Relaxed surfaces of MgCl2 (R-3m)

Miller indices refer to the conventional cell with roughly a = 3.6 Å, c = 17.4 Å. A slab's termination, or an adsorbate's site, needn't be the most stable one. Unless it was free, the lattice is the bulk crystal's, which may come from another functional.

A (0001) slab (6 Cl and 3 Mg atoms), relaxed in r2SCAN+rVV10:
9
Lattice="3.6238 0 0 -1.8119 3.1383 0 0 0 28.7317" pbc="T T F"
Cl 0 0 7.16
Mg 0 2.092 8.528
Cl 1.812 1.046 9.895
Cl 0 2.092 12.998
Mg 1.812 1.046 14.366
Cl 0 0 15.733
Cl 1.812 1.046 18.837
Mg 0 0 20.203
Cl 0 2.092 21.572

A (0001) slab (8 Cl and 4 Mg atoms), relaxed in r2SCAN+rVV10 with the first 4 atoms held:
12
Lattice="3.6238 0 0 -1.8119 3.1383 0 0 0 34.5701" pbc="T T F"
Mg 1.812 1.046 14.366
Cl 0 0 15.733
Cl 1.812 1.046 18.837
Mg 0 0 20.204
Cl 0 0 7.16
Mg 0 2.092 8.528
Cl 1.812 1.046 9.895
Cl 0 2.092 12.998
Cl 0 2.092 21.572
Cl 0 0 24.676
Mg 0 2.092 26.042
Cl 1.812 1.046 27.411
